Relaxed surfaces of Fe2W (P63/mmc)

Miller indices refer to the conventional cell with roughly a = 4.8 Å, c = 7.8 Å. A slab's termination, or an adsorbate's site, needn't be the most stable one. Unless it was free, the lattice is the bulk crystal's, which may come from another functional.

A (11-20) slab (40 Fe and 20 W atoms, net moment 105.9 μB), relaxed in r2SCAN:
60
Lattice="7.8061 0 0 0 8.2877 0 0 0 26.6566" pbc="T T F"
Fe 1.952 3.82 7.379
Fe 5.855 4.467 7.379
Fe 0 0 8.393
Fe 3.903 0 8.393
Fe 1.952 1.475 8.497
Fe 5.855 6.813 8.497
W 4.355 2.778 8.747
W 7.355 2.778 8.747
W 0.452 5.51 8.747
W 3.452 5.51 8.747
Fe 5.855 0.673 9.632
Fe 1.952 7.615 9.632
Fe 1.952 3.426 9.709
Fe 5.855 4.862 9.709
W 0.465 1.364 10.945
W 3.438 1.364 10.945
W 4.368 6.924 10.945
W 7.341 6.924 10.945
Fe 5.855 2.716 10.958
Fe 0 4.144 10.975
Fe 3.903 4.144 10.975
Fe 1.952 5.572 10.958
Fe 5.855 0.686 12.089
Fe 1.952 7.601 12.089
Fe 1.952 3.427 12.159
Fe 5.855 4.861 12.159
Fe 0 0 13.328
Fe 3.903 0 13.328
Fe 1.952 1.398 13.328
W 4.379 2.756 13.328
W 7.33 2.756 13.328
W 0.476 5.532 13.328
W 3.427 5.532 13.328
Fe 5.855 6.889 13.328
Fe 1.952 3.427 14.497
Fe 5.855 4.861 14.497
Fe 5.855 0.686 14.568
Fe 1.952 7.601 14.568
W 0.465 1.364 15.712
W 3.438 1.364 15.712
Fe 5.855 2.716 15.698
Fe 0 4.144 15.682
Fe 3.903 4.144 15.682
Fe 1.952 5.572 15.698
W 4.368 6.924 15.712
W 7.341 6.924 15.712
Fe 1.952 3.426 16.948
Fe 5.855 4.862 16.948
Fe 5.855 0.673 17.024
Fe 1.952 7.615 17.024
W 4.355 2.778 17.909
W 7.355 2.778 17.909
W 0.452 5.51 17.909
W 3.452 5.51 17.909
Fe 1.952 1.475 18.16
Fe 5.855 6.813 18.16
Fe 0 0 18.263
Fe 3.903 0 18.263
Fe 1.952 3.82 19.277
Fe 5.855 4.467 19.277

A (11-20) slab (40 Fe and 20 W atoms, net moment 105.1 μB), relaxed in r2SCAN with the first 24 atoms held:
60
Lattice="7.8061 0 0 0 8.2877 0 0 0 25.5289" pbc="T T F"
Fe 5.855 0.704 10.936
Fe 1.952 7.584 10.936
Fe 1.952 3.44 10.982
Fe 5.855 4.848 10.982
Fe 0 0 12.155
Fe 3.903 0 12.155
Fe 1.952 1.408 12.155
W 4.371 2.763 12.155
W 7.338 2.763 12.155
W 0.468 5.525 12.155
W 3.435 5.525 12.155
Fe 5.855 6.88 12.155
Fe 1.952 3.44 13.328
Fe 5.855 4.848 13.328
Fe 5.855 0.704 13.374
Fe 1.952 7.584 13.374
W 0.468 1.381 14.547
W 3.435 1.381 14.547
Fe 5.855 2.736 14.547
Fe 0 4.144 14.547
Fe 3.903 4.144 14.547
Fe 1.952 5.552 14.547
W 4.371 6.906 14.547
W 7.338 6.906 14.547
Fe 0 0 7.25
Fe 3.903 0 7.25
Fe 1.952 1.486 7.265
Fe 5.855 6.802 7.265
W 4.355 2.725 7.688
W 7.354 2.725 7.688
W 0.452 5.563 7.688
W 3.451 5.563 7.688
Fe 1.952 3.477 8.405
Fe 5.855 4.81 8.405
Fe 5.855 0.644 8.484
Fe 1.952 7.644 8.484
W 0.482 1.378 9.769
W 3.421 1.378 9.769
Fe 5.855 2.715 9.806
Fe 0 4.144 9.81
Fe 3.903 4.144 9.81
Fe 1.952 5.573 9.806
W 4.386 6.91 9.769
W 7.324 6.91 9.769
Fe 5.855 0.657 15.775
Fe 1.952 3.423 15.826
Fe 5.855 4.865 15.826
Fe 1.952 7.631 15.775
W 4.344 2.765 16.777
W 7.365 2.765 16.777
W 0.441 5.523 16.777
W 3.462 5.523 16.777
Fe 0 0 17.074
Fe 3.903 0 17.074
Fe 1.952 1.42 17.101
Fe 5.855 6.867 17.101
Fe 5.855 1.164 18.179
Fe 1.952 3.878 18.154
Fe 5.855 4.409 18.154
Fe 1.952 7.124 18.179

A (10-10) slab (24 Fe and 12 W atoms, net moment 61.8 μB), relaxed in r2SCAN:
36
Lattice="4.7849 0 0 0 7.8061 0 0 0 25.8431" pbc="T T F"
Fe 2.392 5.855 7.21
W 0 4.439 7.711
W 0 7.27 7.711
Fe 1.153 1.952 7.93
Fe 3.632 1.952 7.93
Fe 2.392 3.918 8.664
Fe 2.392 7.791 8.664
Fe 1.199 5.855 9.538
Fe 3.585 5.855 9.538
Fe 2.392 1.952 10.095
W 0 0.486 10.183
W 0 3.417 10.183
W 2.392 4.374 11.536
W 2.392 7.335 11.536
Fe 0 5.855 11.554
Fe 1.226 1.952 12.191
Fe 3.559 1.952 12.191
Fe 0 0 12.922
Fe 0 3.903 12.922
Fe 1.226 5.855 13.652
Fe 3.559 5.855 13.652
W 2.392 0.471 14.307
Fe 0 1.952 14.289
W 2.392 3.432 14.307
W 0 4.389 15.66
Fe 2.392 5.855 15.748
W 0 7.32 15.66
Fe 1.199 1.952 16.305
Fe 3.585 1.952 16.305
Fe 2.392 0.015 17.179
Fe 2.392 3.888 17.179
Fe 1.153 5.855 17.913
Fe 3.632 5.855 17.913
W 0 0.536 18.132
W 0 3.367 18.132
Fe 2.392 1.952 18.633

A (10-11) slab (48 Fe and 24 W atoms, net moment 127.3 μB), relaxed in r2SCAN:
72
Lattice="9.1559 0 0 -2.5006 9.2374 0 0 0 25.7203" pbc="T T F"
Fe 1.658 1.714 7.612
Fe 0.999 3.935 7.62
Fe 0.337 6.342 7.619
Fe -0.207 8.589 7.607
Fe 6.275 9.131 7.581
W 3.64 3.468 8.488
W 2.381 8.075 8.492
Fe 5.759 1.556 8.667
Fe 4.499 6.175 8.669
W 8.406 2.264 8.992
W 7.145 6.902 8.994
Fe 3.394 0.917 9.074
Fe 2.097 5.528 9.055
Fe -0.294 4.876 9.388
Fe 1.036 0.28 9.464
W 6.269 4.176 9.641
W 4.962 8.776 9.683
W 1.69 2.943 10.267
W 0.431 7.546 10.27
Fe 4.988 0.107 10.737
Fe 4.374 2.428 10.723
Fe 3.743 4.733 10.721
Fe 3.107 7.035 10.734
Fe 6.65 1.805 10.994
Fe 5.397 6.412 11
Fe -0.194 1.157 11.336
Fe -0.821 3.532 11.324
Fe -1.431 5.772 11.327
Fe -2.088 8.14 11.338
W 2.484 0.673 11.836
W 1.24 5.292 11.844
Fe 3.147 3.336 12.541
W 5.809 4.053 12.467
Fe 1.893 7.943 12.548
W 4.55 8.665 12.495
Fe 0.829 2.703 12.859
Fe -0.425 7.321 12.861
W 5.009 1.358 13.225
Fe 7.666 2.081 13.173
Fe 6.413 6.687 13.179
W 3.751 5.971 13.253
W 0.42 0.113 13.884
W -0.837 4.732 13.876
Fe 2.492 1.884 14.382
Fe 1.835 4.252 14.393
Fe 1.225 6.492 14.396
Fe 0.598 8.867 14.385
Fe 4.162 3.611 14.72
Fe 2.91 8.218 14.727
Fe 7.072 0.68 14.984
Fe 6.452 2.988 14.986
Fe 5.816 5.29 15
Fe 5.186 7.596 14.997
W -0.027 2.477 15.45
W -1.286 7.081 15.453
W 4.598 1.247 16.037
W 3.291 5.847 16.08
Fe 1.869 0.506 16.257
Fe 0.698 5.147 16.333
Fe 6.166 9.107 16.646
W 2.414 3.122 16.727
Fe 7.463 4.495 16.666
W 1.153 7.76 16.728
Fe 5.06 3.849 17.051
Fe 3.801 8.467 17.053
W 7.178 1.948 17.228
W 5.92 6.555 17.232
Fe 3.284 0.892 18.139
Fe 0.611 1.435 18.113
Fe 0.067 3.681 18.102
Fe -0.596 6.088 18.101
Fe -1.254 8.309 18.108

A (0001) slab (16 Fe and 8 W atoms, net moment 42.4 μB), relaxed in r2SCAN with the first 8 atoms held:
24
Lattice="4.7849 0 0 -2.3925 4.1439 0 0 0 28.8687" pbc="T T F"
Fe 0 0 11.741
W 0 2.763 12.209
Fe 1.219 0.704 13.693
Fe 3.566 0.704 13.693
Fe 2.392 2.736 13.693
W 0 2.763 15.176
Fe 0 0 15.644
W 2.392 1.381 16.112
Fe 0 0 7.595
W 0 2.763 7.654
W 2.392 1.381 8.389
Fe 0 1.387 9.787
Fe -1.191 3.45 9.787
Fe 1.191 3.45 9.787
W 2.392 1.381 11.263
Fe 0 1.407 17.594
Fe -1.174 3.44 17.594
Fe 1.174 3.44 17.594
W 2.392 1.381 19.051
Fe 0 0 19.562
W 0 2.763 19.96
Fe 1.213 0.7 21.484
Fe 3.572 0.7 21.484
Fe 2.392 2.744 21.484

A (11-22) slab (48 Fe and 24 W atoms, net moment 123 μB), relaxed in r2SCAN:
72
Lattice="8.2877 0 0 0 9.1559 0 0 0 26.9785" pbc="T T F"
Fe 2.725 0.359 7.369
Fe 4.098 2.065 8.305
Fe 7.73 4.26 8.299
Fe 3.185 4.508 8.311
Fe 0.156 6.56 8.288
Fe 4.855 8.911 8.276
Fe 0.68 9.003 8.308
W 6.862 1.672 8.48
W 5.654 6.231 8.475
W 1.413 2.35 8.805
W 2.808 7.222 8.812
Fe 5.527 3.761 9.242
Fe 6.91 8.295 9.311
W 2.773 0.431 10.237
W 1.382 5.003 10.222
Fe 3.457 3.111 10.401
Fe 7.573 3.169 10.401
Fe 4.123 5.399 10.387
Fe 0.683 7.642 10.412
Fe 4.876 7.761 10.419
Fe 0.005 0.795 10.468
W 5.525 1.243 10.721
W 6.904 5.811 10.717
Fe 1.405 2.504 11.469
Fe 2.735 7.067 11.471
W 5.519 3.753 12.206
W 6.91 8.331 12.219
Fe 3.441 1.887 12.449
Fe 7.58 1.861 12.497
Fe 8.282 4.15 12.473
Fe 4.847 6.43 12.473
Fe 0.709 6.455 12.456
Fe 4.146 8.731 12.479
W 2.77 4.552 12.705
W 1.377 9.127 12.711
Fe 5.552 1.243 13.494
Fe 6.879 5.816 13.485
W 1.373 2.507 14.274
W 2.767 7.088 14.268
Fe 3.435 0.604 14.522
Fe 7.584 0.629 14.506
Fe 4.15 2.909 14.506
Fe 0.703 5.171 14.529
Fe 4.851 5.197 14.482
Fe 8.286 7.483 14.5
W 6.913 3.306 14.773
W 5.521 7.883 14.76
Fe 2.739 4.555 15.51
Fe 1.409 9.147 15.507
W 5.527 1.248 16.261
W 6.907 5.816 16.258
Fe 4.139 6.264 16.51
Fe 0.021 1.66 16.591
Fe 0.687 3.948 16.577
Fe 4.859 3.89 16.577
Fe 7.555 8.454 16.56
Fe 3.461 8.572 16.567
W 1.371 6.628 16.741
W 2.762 2.056 16.756
Fe 6.905 3.297 17.736
Fe 5.521 7.92 17.668
W 2.731 4.709 18.174
W 1.336 8.993 18.166
W 6.777 0.828 18.503
W 5.569 5.387 18.499
Fe 3.988 0.499 18.69
Fe 0.959 2.551 18.668
Fe 4.701 2.799 18.68
Fe 0.046 4.993 18.673
Fe 3.464 7.212 18.67
Fe 7.576 7.304 18.702
Fe 1.419 6.7 19.61

A (10-12) slab (32 Fe and 16 W atoms, net moment 83.3 μB), relaxed in r2SCAN with the first 18 atoms held:
48
Lattice="4.7849 0 0 0 11.3851 0 0 0 26.1047" pbc="T T F"
Fe 1.173 10.219 11.149
Fe 3.612 10.219 11.149
W 0 7.684 11.499
W 2.392 6.037 11.765
Fe 1.219 3.502 12.114
Fe 3.566 3.502 12.114
W 0 0.986 12.446
Fe 2.392 8.682 12.597
Fe 0 5.352 13.052
Fe 2.392 11.045 13.052
Fe 2.392 2.022 13.508
W 0 9.718 13.659
Fe 1.219 7.203 13.99
Fe 3.566 7.203 13.99
W 2.392 4.668 14.34
W 0 3.02 14.606
Fe 1.173 0.485 14.956
Fe 3.612 0.485 14.956
Fe 0 10.951 7.422
Fe 2.392 8.465 7.759
Fe 1.229 1.835 8.247
Fe 3.556 1.835 8.247
W 0 4.298 8.368
W 2.392 10.782 8.831
Fe 1.202 6.515 9.082
Fe 3.583 6.515 9.082
W 0 9.034 9.108
Fe 0 0.308 9.716
W 2.392 3.981 9.665
Fe 0 2.652 10.216
Fe 2.392 8.316 10.162
Fe 0 5.096 10.661
W 2.392 1.356 10.845
W 2.392 9.377 15.263
Fe 0 5.608 15.429
Fe 2.392 2.381 15.93
Fe 0 8.098 15.886
W 2.392 6.73 16.316
Fe 0 10.434 16.567
W 0 1.656 17.005
Fe 1.203 4.207 17.06
Fe 3.582 4.207 17.06
W 2.392 11.284 17.225
W 0 6.383 17.809
Fe 1.242 8.754 17.9
Fe 3.543 8.754 17.9
Fe 2.392 2.276 18.301
Fe 2.392 6.168 18.711

A (20-21) slab (48 Fe and 24 W atoms, net moment 127.3 μB), relaxed in r2SCAN with the first 26 atoms held:
72
Lattice="4.7849 0 0 2.3925 16.1527 0 0 0 26.3017" pbc="T T F"
Fe 2.392 2.709 10.921
W 2.392 15.188 11.375
Fe 3.612 8.548 11.743
Fe 5.958 8.548 11.743
W 4.785 11.061 11.709
Fe 2.392 0.462 11.781
Fe 2.392 6.482 11.923
W 4.785 1.903 12.136
Fe 1.173 4.415 12.102
Fe 3.612 4.415 12.102
Fe 2.392 12.501 12.064
W 4.785 13.928 12.47
Fe 2.392 10.254 12.924
W 4.785 6.58 13.378
W 2.392 2.453 13.712
Fe 3.612 16.093 13.746
Fe 5.958 16.093 13.746
Fe 2.392 8.007 13.784
Fe 2.392 14.027 13.925
Fe 4.785 3.894 14.067
W 4.785 9.447 14.139
Fe 3.612 11.96 14.105
Fe 5.958 11.96 14.105
W 2.392 5.321 14.473
Fe 4.785 1.646 14.927
W 4.785 14.125 15.38
Fe 4.785 1.617 7.607
W 2.392 0.227 7.678
Fe 3.557 9.642 7.68
Fe 6.013 9.642 7.68
Fe 4.785 13.655 7.859
Fe 1.162 5.263 8.02
Fe 3.622 5.263 8.02
Fe 4.785 7.428 8.011
W 2.392 12.158 8.008
W 2.392 2.879 8.337
W 2.392 15.014 8.541
Fe 4.785 11.375 8.803
W 2.392 7.664 9.377
Fe 4.785 9.094 9.73
Fe 1.146 1.002 9.757
Fe 3.639 1.002 9.757
W 4.785 3.503 9.756
Fe 4.785 15.077 9.924
Fe 2.392 4.991 10.02
Fe 3.585 13.04 10.104
Fe 5.984 13.04 10.104
W 2.392 10.51 10.166
W 4.785 6.387 10.463
Fe 1.198 7.474 15.735
Fe 3.587 7.474 15.735
W 2.392 10.004 15.678
Fe 2.392 15.55 15.799
Fe 4.785 5.432 15.916
W 2.392 0.859 16.116
Fe 1.237 3.341 16.093
Fe 3.548 3.341 16.093
Fe 4.785 11.434 16.133
W 2.392 12.867 16.483
Fe 4.785 9.13 17.032
W 2.392 5.529 17.292
W 4.785 1.433 17.615
W 2.392 8.335 17.841
Fe 3.613 15.072 17.755
Fe 5.957 15.072 17.755
Fe 4.785 6.854 17.98
Fe 4.785 12.982 18.019
Fe 2.392 2.969 18.224
W 4.785 4.165 18.172
Fe 3.554 10.835 18.156
Fe 6.016 10.835 18.156
Fe 2.392 0.734 18.875

A (21-30) slab (56 Fe and 28 W atoms, net moment 145.1 μB), relaxed in r2SCAN:
84
Lattice="7.8061 0 0 0 12.6597 0 0 0 25.1816" pbc="T T F"
Fe 5.855 5.01 7.44
Fe 1.952 10.445 7.543
Fe 1.952 4.47 7.593
W 4.366 11.633 7.748
W 7.343 11.633 7.748
Fe 0.012 8.973 7.805
Fe 3.891 8.973 7.805
Fe 5.855 1.673 7.969
Fe 5.855 7.581 8.139
Fe 1.952 12.641 8.268
W 0.462 6.355 8.627
W 3.441 6.355 8.627
Fe 5.855 9.893 8.89
Fe 1.952 2.332 9.058
W 4.356 3.656 9.104
W 7.353 3.656 9.104
Fe 1.952 8.559 9.141
Fe 3.924 0.943 9.318
Fe 7.785 0.943 9.318
Fe 5.855 5.872 9.67
Fe 5.855 12.205 9.762
Fe 1.952 4.489 9.962
W 0.486 10.824 9.996
W 3.417 10.824 9.996
Fe 5.855 1.817 10.49
W 4.383 8.139 10.539
W 7.326 8.139 10.539
Fe 1.952 0.465 10.682
Fe 1.952 6.828 10.806
Fe 3.905 5.438 11.069
Fe 7.804 5.438 11.069
Fe 5.855 4.041 11.301
Fe 5.855 10.389 11.264
Fe 1.952 9.026 11.532
W 0.476 2.708 11.553
W 3.427 2.708 11.553
W 4.372 0.007 12.029
W 7.337 0.007 12.029
Fe 5.855 6.351 12.129
Fe 1.952 11.337 12.298
Fe 1.952 4.973 12.373
Fe 0 9.947 12.591
Fe 3.903 9.947 12.591
Fe 5.855 2.261 12.808
Fe 5.855 8.557 12.884
Fe 1.952 0.883 13.052
W 0.469 7.228 13.152
W 3.434 7.228 13.152
W 4.379 4.526 13.628
W 7.33 4.526 13.628
Fe 5.855 10.867 13.65
Fe 1.952 3.193 13.881
Fe 1.952 9.505 13.918
Fe 0.002 1.796 14.113
Fe 3.901 1.796 14.113
Fe 5.855 0.406 14.376
Fe 5.855 6.769 14.499
W 0.48 11.755 14.643
W 3.423 11.755 14.643
Fe 1.952 5.417 14.692
Fe 5.855 2.745 15.22
W 4.389 9.07 15.186
W 7.32 9.07 15.186
Fe 1.952 7.689 15.42
Fe 1.952 1.362 15.512
Fe 0.021 6.291 15.863
Fe 3.882 6.291 15.863
Fe 5.855 11.335 16.04
W 0.453 3.578 16.078
W 3.45 3.578 16.078
Fe 5.855 4.902 16.123
Fe 1.952 10.001 16.291
W 4.365 0.879 16.554
W 7.344 0.879 16.554
Fe 5.855 7.253 16.914
Fe 1.952 12.313 17.043
Fe 1.952 5.561 17.212
W 0.463 8.261 17.433
W 3.44 8.261 17.433
Fe 3.915 10.921 17.377
Fe 7.794 10.921 17.377
Fe 5.855 2.764 17.589
Fe 5.855 9.449 17.639
Fe 1.952 2.224 17.742

A (10-13) slab (40 Fe and 20 W atoms, net moment 102.5 μB), relaxed in r2SCAN with the first 24 atoms held:
60
Lattice="4.7849 0 0 2.3925 14.6792 0 0 0 25.192" pbc="T T F"
Fe 2.392 11.966 10.816
Fe 2.392 0.642 11.014
Fe 4.785 3.997 11.211
W 2.392 7.645 11.777
Fe 3.612 10.178 11.939
Fe 5.958 10.178 11.939
Fe 4.785 6.227 12.115
W 4.785 12.732 12.086
W 2.392 14.4 12.144
Fe 1.173 2.276 12.292
Fe 3.612 2.276 12.292
W 2.392 4.808 12.453
Fe 4.785 8.457 13.019
Fe 2.392 11.812 13.217
Fe 2.392 0.487 13.415
W 4.785 4.136 13.981
Fe 1.219 6.668 14.142
Fe 3.566 6.668 14.142
Fe 2.392 2.717 14.319
W 2.392 9.223 14.29
W 4.785 10.891 14.348
Fe 3.612 13.445 14.496
Fe 5.958 13.445 14.496
W 4.785 1.299 14.657
Fe 1.194 2.521 7.428
Fe 3.591 2.521 7.428
Fe 4.785 13.064 7.613
W 0 0 7.727
Fe 3.613 9.42 7.811
Fe 5.957 9.42 7.811
W 2.392 4.97 7.999
W 4.785 6.916 8.066
W 2.392 11.871 8.267
Fe 2.392 0.778 8.511
Fe 4.785 4.178 8.662
Fe 2.392 7.495 8.79
W 4.785 11.156 9.628
Fe 3.593 13.686 9.759
Fe 5.976 13.686 9.759
W 4.785 1.577 9.896
Fe 2.392 9.668 9.877
W 2.392 3.202 9.966
Fe 1.226 5.78 10.113
Fe 3.559 5.78 10.113
W 4.785 8.298 10.273
Fe 2.392 4.927 15.27
Fe 4.785 8.333 15.472
Fe 2.392 11.595 15.7
W 2.392 0.606 16.086
W 4.785 5.677 16.31
Fe 1.183 3.158 16.422
Fe 3.602 3.158 16.422
W 2.392 7.426 16.384
W 4.785 12.432 16.535
Fe 2.392 13.824 16.634
Fe 3.585 9.891 16.849
Fe 5.985 9.891 16.849
Fe 4.785 1.312 17.402
Fe 2.392 5.241 17.659
Fe 4.785 7.721 17.8

A (11-21) slab (40 Fe and 20 W atoms, net moment 103.7 μB), relaxed in r2SCAN with the first 24 atoms held:
60
Lattice="8.2877 0 0 4.1439 8.1645 0 0 0 25.7643" pbc="T T F"
W 6.906 1.181 10.801
Fe 4.144 1.628 10.938
W 1.381 2.076 11.075
Fe 5.552 3.494 11.51
Fe 4.848 7.583 11.488
Fe 8.992 7.57 11.532
W 9.669 4.913 11.945
Fe 4.144 5.36 12.082
W 6.906 5.808 12.219
Fe 7.584 3.15 12.632
Fe 3.44 3.137 12.676
Fe 11.024 7.226 12.654
W 2.763 0.48 13.089
Fe 8.288 0.927 13.226
W 5.525 1.375 13.363
Fe 9.695 2.793 13.798
Fe 4.848 6.869 13.819
Fe 8.992 6.882 13.776
W 5.525 4.212 14.232
Fe 8.288 4.659 14.369
W 2.763 5.107 14.507
Fe 3.44 2.449 14.919
Fe 6.88 6.525 14.941
Fe 7.584 2.436 14.963
Fe 4.304 6.622 7.6
W 9.869 6.266 7.755
Fe 6.837 0.457 7.977
Fe 3.617 4.35 7.972
Fe 7.362 4.658 7.956
W 6.951 7.267 8.013
Fe 8.282 2.35 8.451
W 2.786 1.865 8.75
W 5.547 2.746 8.967
Fe 4.853 0.152 9.088
Fe 9.689 4.173 9.089
Fe 0.631 0.148 9.163
W 5.514 5.615 9.716
Fe 8.282 6.026 9.822
W 11.054 6.538 9.971
Fe 7.609 3.81 10.339
Fe 3.424 3.889 10.317
Fe 6.869 7.921 10.408
W 11.047 7.937 15.347
Fe 4.134 0.245 15.46
W 1.366 0.688 15.622
Fe 5.554 2.107 16.147
Fe 4.791 6.194 16.098
Fe 9.022 6.131 16.154
W 9.694 3.468 16.452
W 6.899 4.436 16.597
Fe 4.15 3.96 16.74
Fe 3.482 1.685 17.311
Fe 7.579 1.898 17.373
Fe 11.022 5.785 17.378
W 6.897 7.321 17.462
W 9.729 8.034 17.605
Fe 4.176 7.761 17.851
Fe 1.405 1.491 18.335
Fe 8.591 5.256 18.304
Fe 5.297 5.506 18.391

A (11-23) slab (48 Fe and 24 W atoms, net moment 121.6 μB), relaxed in r2SCAN with the first 29 atoms held:
72
Lattice="8.2877 0 0 4.1439 10.6042 0 0 0 24.9901" pbc="T T F"
Fe 8.288 8.619 10.575
W 5.525 8.964 10.892
Fe 7.584 0.246 11.033
Fe 3.44 0.277 10.999
Fe 2.736 5.564 11.016
W 5.525 2.163 11.139
Fe 8.288 2.508 11.456
W 2.763 2.852 11.773
Fe 4.848 4.738 11.913
Fe 8.992 4.769 11.88
Fe 9.695 10.056 11.896
W 6.906 6.655 12.02
Fe 4.144 7 12.337
W 9.669 7.345 12.653
Fe 6.88 3.944 12.777
Fe 7.584 9.231 12.794
Fe 11.728 9.262 12.76
W 1.381 0.544 12.9
Fe 4.144 0.888 13.217
W 6.906 1.233 13.534
Fe 4.848 3.15 13.641
Fe 8.992 3.119 13.674
Fe 5.552 8.437 13.658
W 2.763 5.036 13.781
Fe 8.288 5.381 14.098
W 5.525 5.725 14.415
Fe 2.736 2.325 14.538
Fe 7.584 7.642 14.521
Fe 3.44 7.612 14.555
Fe 7.627 3.547 7.463
Fe 3.135 3.846 7.498
Fe 11.007 8.826 7.496
W 1.387 1.745 7.802
Fe 8.455 5.689 7.81
W 5.649 5.325 7.951
Fe 5.448 2.637 8.174
Fe 4.879 7.995 8.238
Fe 8.968 8.106 8.307
W 2.813 6.271 8.474
W 6.893 9.879 8.733
Fe 4.145 10.245 8.706
Fe 3.471 1.804 9.107
Fe 6.911 7.177 9.145
Fe 7.479 1.92 9.188
W 9.687 10.563 9.255
W 9.662 3.795 9.429
Fe 4.127 4.085 9.65
W 6.898 4.452 10.065
Fe 4.874 6.43 10.137
Fe 8.97 6.36 10.116
Fe 1.393 1.077 10.164
W 11.074 8.293 10.29
W 9.669 9.557 14.618
Fe 4.153 9.892 15.016
W 6.91 10.195 15.237
Fe 0.684 1.535 15.48
Fe 4.919 1.497 15.491
W 6.875 3.415 15.454
Fe 9.673 6.839 15.509
Fe 4.151 3.764 15.972
W 9.712 4.15 15.965
W 5.487 7.764 16.222
Fe 7.617 5.891 16.386
Fe 3.429 6.024 16.442
Fe 6.935 0.728 16.465
W 10.902 8.695 16.736
W 2.711 1.754 16.937
Fe 8.118 8.29 16.856
Fe 5.579 5.15 17.199
Fe 5.161 10.319 17.17
Fe 8.867 10.488 17.197
Fe 8.316 2.64 17.485

A (20-23) slab (56 Fe and 28 W atoms, net moment 146 μB), relaxed in r2SCAN with the first 32 atoms held:
84
Lattice="4.7849 0 0 2.3925 19.957 0 0 0 25.6696" pbc="T T F"
W 4.785 10.515 10.839
W 4.785 1.699 10.882
Fe 4.785 6.107 10.86
W 4.785 15.289 11.109
Fe 1.219 8.072 11.525
Fe 3.566 8.072 11.525
Fe 4.785 18.026 11.556
Fe 2.392 0.472 11.671
Fe 2.392 2.876 11.785
Fe 3.612 12.829 11.816
Fe 5.958 12.829 11.816
W 2.392 5.612 12.233
W 2.392 10.386 12.503
Fe 2.392 14.794 12.481
W 2.392 19.202 12.46
W 4.785 4.02 12.73
Fe 3.612 16.76 13.146
Fe 5.958 16.76 13.146
Fe 4.785 6.756 13.177
Fe 4.785 9.16 13.292
Fe 1.173 1.56 13.437
Fe 3.612 1.56 13.437
Fe 4.785 11.563 13.406
W 4.785 14.3 13.853
Fe 2.392 3.525 14.102
W 2.392 7.933 14.081
W 4.785 19.074 14.124
W 2.392 12.707 14.351
Fe 1.173 5.49 14.767
Fe 3.612 5.49 14.767
Fe 2.392 15.444 14.798
Fe 2.392 17.848 14.913
Fe 2.392 8.228 7.726
W 4.785 19.556 7.786
W 2.392 13.063 8.002
W 2.392 4.369 8.058
Fe 4.785 0.685 8.152
Fe 3.619 10.618 8.207
Fe 5.951 10.618 8.207
W 2.392 17.855 8.199
Fe 4.785 3.074 8.281
Fe 4.785 5.641 8.377
Fe 3.59 15.376 8.444
Fe 5.98 15.376 8.444
W 4.785 8.262 9.142
Fe 4.785 17.31 9.138
W 2.392 1.805 9.25
W 4.785 12.956 9.328
W 2.392 6.562 9.585
Fe 2.392 9.312 9.868
Fe 3.552 19.353 9.947
Fe 6.018 19.353 9.947
Fe 2.392 11.705 10.058
Fe 1.192 4.13 10.197
Fe 3.593 4.13 10.197
Fe 2.392 14.188 10.173
W 2.392 16.893 10.655
Fe 1.23 10.232 15.032
Fe 3.555 10.232 15.032
Fe 4.785 0.3 15.087
W 4.785 3.015 15.445
W 4.785 16.611 15.65
W 4.785 7.811 15.676
Fe 4.785 12.215 15.727
W 2.392 1.449 15.979
Fe 2.392 4.206 16.448
Fe 3.568 14.152 16.495
Fe 6.001 14.152 16.495
Fe 2.392 6.597 16.615
Fe 3.607 18.908 16.73
Fe 5.963 18.908 16.73
Fe 2.392 9.029 16.806
W 2.392 11.689 16.917
W 4.785 5.418 17.123
W 2.392 16.442 17.178
Fe 4.785 1.007 17.414
W 4.785 10 17.358
Fe 1.169 3.029 18.005
Fe 3.616 3.029 18.005
Fe 4.785 12.51 18.081
Fe 4.785 15.215 18.244
Fe 1.147 7.666 18.348
Fe 3.638 7.666 18.348
Fe 4.785 17.483 18.26
